Relaxed crystal structures

PtTe (R-3m), relaxed in r2SCAN:
{"group": "R-3m", "cell": {"a": 4.005, "c": 21.258}, "sites": [["Pt", "6c", 0, 0, 0.1275], ["Te", "6c", 0, 0, 0.2622]]}

HgPt2Se3 (P-3m1), relaxed in r2SCAN:
{"group": "P-3m1", "cell": {"a": 7.433, "c": 5.399}, "sites": [["Pt", "1a", 0, 0, 0], ["Pt", "3e", 0.5, 0, 0], ["Hg", "2d", "1/3", "2/3", 0.3475], ["Se", "6i", 0.8277, 0.1723, 0.2361]]}

PtGaO2 (R-3m), relaxed in r2SCAN:
{"group": "R-3m", "cell": {"a": 2.912, "c": 18.305}, "sites": [["Pt", "3a", 0, 0, 0], ["Ga", "3b", 0, 0, 0.5], ["O", "6c", 0, 0, 0.1111]]}

PtHg3 (P4/nmm), relaxed in r2SCAN:
{"group": "P4/nmm", "origin": 2, "cell": {"a": 6.406, "c": 9.4}, "sites": [["Pt", "2c", 0.25, 0.25, -0.0169], ["Pt", "2c", 0.25, 0.25, 0.3398], ["Hg", "8j", 0.0001, 0.0001, 0.1721], ["Hg", "4e", 0, 0, 0.5]]}

PtHg3 (Cmmm), relaxed in r2SCAN:
{"group": "Cmmm", "cell": {"a": 4.668, "b": 13.524, "c": 2.96}, "sites": [["Pt", "2a", 0, 0, 0], ["Hg", "2c", 0.5, 0, 0.5], ["Hg", "4j", 0, 0.1836, 0.5]]}

BiPt6O8 (Pm-3), relaxed in r2SCAN:
{"group": "Pm-3", "cell": {"a": 5.774}, "sites": [["Bi", "1a", 0, 0, 0], ["Pt", "6f", 0.2574, 0, 0.5], ["O", "8i", 0.2457, 0.2457, 0.2457]]}

BiPt2O4 (I41/a), relaxed in r2SCAN:
{"group": "I4_1/a", "origin": 2, "cell": {"a": 5.921, "c": 10.177}, "sites": [["Bi", "4b", 0, 0.25, 0.625], ["Pt", "8c", 0, 0, 0], ["O", "16f", 0.2993, 0.0915, 0.0764]]}

Pt3Hg2Se2 (R-3m), relaxed in r2SCAN:
{"group": "R-3m", "cell": {"a": 5.785, "c": 14.76}, "sites": [["Pt", "9e", 0.5, 0, 0], ["Hg", "3a", 0, 0, 0], ["Hg", "3b", 0, 0, 0.5], ["Se", "6c", 0, 0, 0.2136]]}

Pt3Hg2Se2 (I213), relaxed in r2SCAN:
{"group": "I2_13", "cell": {"a": 8.349}, "sites": [["Pt", "12b", 0.2755, 0, 0.25], ["Se", "8a", 0.2876, 0.2876, 0.2876], ["Hg", "8a", 0.013, 0.013, 0.013]]}
